Relaxed structures: I222 Ag2BaSnSe4(001) on Pna21 ZnSiN2(010)

1 cell of Ag2BaSnSe4(001) on 2 of ZnSiN2(010), with [010] along [101]; the film is strained by +2.3% and −3.9% in the plane and +1.1% along its normal. The learned potential PET-MAD placed the film on the substrate, for up to three pairs of terminations. DFT then relaxed up to 6 Å on each side of the interface, with the rest of the substrate held and the rest of the film rigid, and the same atoms of each slab alone.

The interface (12 Ag, 6 Ba, 48 N, 24 Se, 24 Si, 6 Sn and 24 Zn atoms), relaxed in r2SCAN+rVV10:
144
Lattice="5.0186 5.2289 0 -5.0186 5.2289 0 0 0 56" pbc="T T F"
N -1.998 2.119 6.577
N -1.998 7.348 6.577
Zn -0.121 2.077 6.87
Zn -0.121 7.306 6.87
N -4.219 5.558 6.977
N 0.799 5.558 6.977
Si -2.594 5.904 7.084
Si 2.425 5.904 7.084
N -1.724 4.924 8.168
N 3.295 4.924 8.168
Zn -2.519 3.094 8.26
Zn 2.499 3.094 8.26
Si 0.018 4.845 8.332
Si 0.018 10.074 8.332
N 0.479 3.181 8.507
N 0.479 8.41 8.507
N 0.472 0.561 9.748
N 0.472 5.79 9.748
Si -0.008 2.239 9.905
Zn -2.51 5.676 9.948
Zn 2.509 5.676 9.948
Si -0.008 7.468 9.905
N -1.747 2.33 10.052
N -1.747 7.559 10.052
N 0.766 2.91 11.303
N 0.766 8.138 11.303
Si -2.514 2.994 11.457
Si 2.505 2.994 11.457
Zn 0 4.793 11.464
Zn 0 10.021 11.464
N -2.033 4.665 11.628
N 2.985 4.665 11.628
N -2.033 7.28 12.853
N 2.985 7.28 12.853
Zn 0 2.178 13.025
Si -2.513 5.609 13.021
Si 2.506 5.609 13.021
Zn 0 7.407 13.025
N -4.248 5.52 13.185
N 0.771 5.52 13.185
N -1.739 4.938 14.419
N 3.28 4.938 14.419
Zn -2.509 3.051 14.579
Zn 2.51 3.051 14.579
Si -0.003 4.849 14.583
Si -0.003 10.078 14.583
N 0.476 3.178 14.75
N 0.476 8.407 14.75
N 0.476 0.563 15.976
N 0.476 5.792 15.976
Si -0.003 2.235 16.143
Zn -2.509 5.665 16.147
Zn 2.51 5.665 16.147
Si -0.003 7.463 16.143
N -1.739 2.323 16.307
N -1.739 7.552 16.307
N 0.771 2.906 17.541
N 0.771 8.134 17.541
Si -2.513 2.994 17.705
Si 2.506 2.994 17.705
Zn 0 4.792 17.701
Zn 0 10.021 17.701
N -2.033 4.665 17.872
N 2.985 4.665 17.872
N -2.038 7.279 19.097
N 2.989 7.283 19.101
Zn -0.01 7.396 19.238
Zn 0.001 2.185 19.272
Si -2.514 5.608 19.27
Si 2.509 5.61 19.269
N -4.25 5.536 19.419
N 0.77 5.513 19.419
N -1.744 4.936 20.677
N 3.278 4.949 20.673
Zn -2.509 3.044 20.831
Zn 2.51 3.062 20.81
Si -0.005 4.85 20.815
Si -0.003 10.071 20.803
N 0.466 8.394 20.913
N 0.476 3.18 21.02
N 0.494 0.548 22.211
N 0.496 5.809 22.2
Si 0.01 7.488 22.344
Si 0.022 2.204 22.408
Zn -2.507 5.684 22.447
Zn 2.516 5.662 22.46
N -1.728 7.544 22.519
N -1.707 2.305 22.593
N 0.788 8.283 23.616
N 0.832 2.853 23.825
Zn -0.007 4.69 23.76
Si -2.579 3.084 23.864
Si 2.563 3.067 23.895
Zn -0.174 9.968 23.853
N -1.95 4.678 24.126
N 2.92 4.702 24.169
Ag 0.202 1.68 25.654
Se -1.336 7.375 25.785
Se 2.679 7.603 26.046
Sn -2.145 5.006 26.237
Ba 2.503 4.745 26.991
Se -4.361 5.145 27.556
Se -0.454 4.81 28.246
Ag 0.251 2.31 28.528
Ag 0.22 7.316 29.309
Se 2.762 7.002 29.631
Se -2.252 7.969 29.648
Ba -2.35 4.876 31.014
Sn 2.669 4.878 31.007
Se 0.623 4.92 32.496
Ag 0.158 7.488 32.504
Se -0.304 10.058 32.496
Ag 0.16 2.263 33.721
Se -2.355 2.774 33.801
Se -2.343 6.979 33.799
Sn -2.35 4.878 35.23
Ba 2.668 4.876 35.236
Ag 0.158 2.26 36.726
Se -0.304 4.83 36.719
Se -4.396 4.92 36.718
Ag 0.16 7.492 37.943
Se 2.675 6.979 38.021
Se -2.355 8.003 38.024
Ba -2.35 4.876 39.458
Sn 2.669 4.878 39.452
Se 0.623 4.92 40.94
Ag 0.158 7.488 40.948
Se -0.304 10.058 40.941
Ag 0.16 2.263 42.165
Se -2.355 2.774 42.246
Se -2.343 6.979 42.244
Sn -2.35 4.878 43.674
Ba 2.668 4.876 43.681
Se -4.409 4.888 45.134
Se -0.291 4.86 45.136
Ag 0.156 2.258 45.229
Ag 0.161 7.49 46.234
Se 2.628 2.802 46.516
Se 2.715 6.952 46.518
Ba -2.35 4.875 47.738
Sn 2.668 4.876 48.042
Ag 0.164 7.487 49.192
Se 0.533 5.028 49.403
Se -0.214 9.951 49.406

The strained slab of I222 Ag2BaSnSe4(001) alone (12 Ag, 6 Ba, 24 Se and 6 Sn atoms), relaxed in r2SCAN+rVV10:
48
Lattice="5.0186 5.2289 0 -5.0186 5.2289 0 0 0 38.4" pbc="T T F"
Se -2.259 2.71 7.175
Se -2.385 7.079 7.178
Ag 0.187 2.279 7.36
Sn -2.325 4.894 8.476
Ba 2.688 4.894 8.754
Se -4.347 4.89 10.037
Se -0.311 4.897 10.046
Ag 0.181 2.278 10.285
Ag 0.18 7.513 11.248
Se 2.665 2.787 11.434
Se 2.713 7.005 11.432
Ba -2.333 4.896 12.84
Sn 2.686 4.897 12.834
Se 0.64 4.939 14.322
Ag 0.175 7.508 14.33
Se -0.287 10.078 14.323
Ag 0.177 2.283 15.547
Se -2.338 2.793 15.627
Se -2.326 6.998 15.625
Sn -2.333 4.897 17.056
Ba 2.686 4.896 17.062
Se -0.287 4.849 18.545
Se -4.379 4.939 18.544
Ag 0.175 2.279 18.552
Se 2.68 2.793 19.85
Se 2.692 6.998 19.848
Ag 0.177 7.512 19.769
Ba -2.333 4.896 21.285
Sn 2.686 4.897 21.278
Se 0.64 4.939 22.767
Ag 0.175 7.508 22.774
Se -0.287 10.078 22.767
Ag 0.177 2.283 23.991
Se -2.338 2.793 24.072
Se -2.326 6.998 24.07
Sn -2.333 4.897 25.5
Ba 2.686 4.896 25.507
Se -4.391 4.907 26.96
Se -0.274 4.879 26.962
Ag 0.174 2.278 27.055
Ag 0.178 7.509 28.06
Se 2.645 2.821 28.342
Se 2.732 6.971 28.344
Ba -2.333 4.894 29.564
Sn 2.685 4.895 29.868
Ag 0.181 7.507 31.018
Se 0.55 5.047 31.23
Se -0.197 9.97 31.232

The interface (12 Ag, 6 Ba, 48 N, 24 Se, 24 Si, 6 Sn and 24 Zn atoms), relaxed in r2SCAN+rVV10:
144
Lattice="5.0186 5.2289 0 -5.0186 5.2289 0 0 0 56" pbc="T T F"
N 0.751 2.886 6.583
N 0.751 8.115 6.583
Zn -0.104 4.562 6.895
Zn -0.104 9.791 6.895
N -2.015 4.673 6.968
N 3.003 4.673 6.968
Si -2.733 3.154 7.068
Si 2.286 3.154 7.068
N -2.016 7.276 8.154
N 3.003 7.276 8.154
Zn -0.007 2.131 8.261
Si -2.521 5.614 8.325
Si 2.498 5.614 8.325
Zn -0.007 7.36 8.261
N -4.255 5.513 8.5
N 0.764 5.513 8.5
N -1.745 4.958 9.748
N 3.273 4.958 9.748
Zn -2.512 3.071 9.936
Zn 2.506 3.071 9.936
Si -0.004 4.846 9.91
Si -0.004 10.075 9.91
N 0.473 3.169 10.057
N 0.473 8.397 10.057
N 0.478 0.561 11.3
N 0.478 5.79 11.3
Si 0 2.233 11.456
Zn -2.51 5.668 11.475
Zn 2.509 5.668 11.475
Si 0 7.462 11.456
N -1.739 2.323 11.623
N -1.739 7.552 11.623
N 0.771 2.906 12.857
N 0.771 8.134 12.857
Si -2.513 2.994 13.021
Si 2.506 2.994 13.021
Zn 0 4.792 13.017
Zn 0 10.021 13.017
N -2.033 4.665 13.188
N 2.985 4.665 13.188
N -2.033 7.28 14.414
N 2.985 7.28 14.414
Zn 0 2.178 14.585
Si -2.513 5.609 14.581
Si 2.506 5.609 14.581
Zn 0 7.407 14.585
N -4.248 5.52 14.745
N 0.771 5.52 14.745
N -1.739 4.938 15.979
N 3.28 4.938 15.979
Zn -2.509 3.051 16.139
Zn 2.51 3.051 16.139
Si -0.003 4.849 16.143
Si -0.003 10.078 16.143
N 0.476 3.178 16.311
N 0.476 8.407 16.311
N 0.476 0.563 17.536
N 0.476 5.792 17.536
Si -0.003 2.235 17.703
Zn -2.509 5.665 17.707
Zn 2.51 5.665 17.707
Si -0.003 7.463 17.703
N -1.739 2.323 17.867
N -1.739 7.552 17.867
N 0.773 2.907 19.099
N 0.766 8.136 19.108
Zn -0.003 4.794 19.249
Si -2.517 2.995 19.269
Si 2.51 2.995 19.26
Zn 0.002 10.022 19.268
N -2.039 4.666 19.418
N 2.993 4.667 19.44
N -2.02 7.266 20.637
N 2.972 7.294 20.68
Zn -0.018 2.162 20.794
Si -2.523 5.598 20.809
Si 2.503 5.621 20.822
Zn 0.018 7.426 20.856
N -4.256 5.508 21.016
N 0.766 5.535 20.951
N -1.738 4.893 22.186
Zn 2.507 3.08 22.294
N 3.269 4.968 22.253
Si -0.002 4.867 22.358
Zn -2.498 3.037 22.494
N 0.49 3.199 22.468
Si -0.011 10.103 22.454
N 0.465 8.434 22.653
N 0.45 5.83 23.71
N 0.505 0.58 23.835
Si 0.065 2.252 23.845
Zn -2.571 5.635 23.818
Zn 2.418 5.858 23.876
Si -0.162 7.412 23.932
N -1.892 7.438 23.976
N -1.595 2.32 24.236
Se 1.939 3.184 25.287
Ag -2.118 3.73 25.839
Se 0.395 7.916 26.084
Sn 0.378 5.246 26.625
Ba -0.09 0.54 26.863
Se -1.998 5.485 27.828
Se 2.153 5.695 28.545
Ag -2.342 3.038 28.695
Ag 2.668 3.066 29.456
Se 0.189 2.492 29.625
Se 0.161 8.712 29.655
Sn 0.047 0.374 31.035
Ba 0.047 5.601 31.041
Ag 2.558 2.984 32.531
Se -2.926 5.645 32.523
Se 3.02 5.554 32.524
Ag -2.463 2.988 33.748
Se 0.052 3.499 33.829
Se 0.04 7.704 33.827
Ba 0.047 0.372 35.264
Sn 0.047 5.603 35.257
Se -1.999 5.554 36.746
Se 2.093 5.645 36.746
Ag -2.461 2.984 36.753
Se 0.04 2.475 38.049
Ag 2.555 2.988 37.971
Se 0.052 8.727 38.051
Sn 0.047 0.374 39.48
Ba 0.047 5.601 39.486
Ag 2.558 2.984 40.976
Se -2.926 5.645 40.968
Se 3.02 5.554 40.969
Ag -2.463 2.988 42.193
Se 0.052 3.499 42.273
Se 0.04 7.704 42.271
Ba 0.047 0.372 43.708
Sn 0.047 5.603 43.702
Se -2.012 5.584 45.163
Se 2.105 5.612 45.161
Ag -2.46 2.983 45.257
Ag 2.554 2.985 46.262
Se 0.001 2.448 46.545
Se 0.087 8.755 46.543
Ba 0.047 5.6 47.766
Sn 0.048 0.372 48.069
Ag 2.552 2.983 49.22
Se 2.929 5.447 49.434
Se -2.836 5.752 49.431
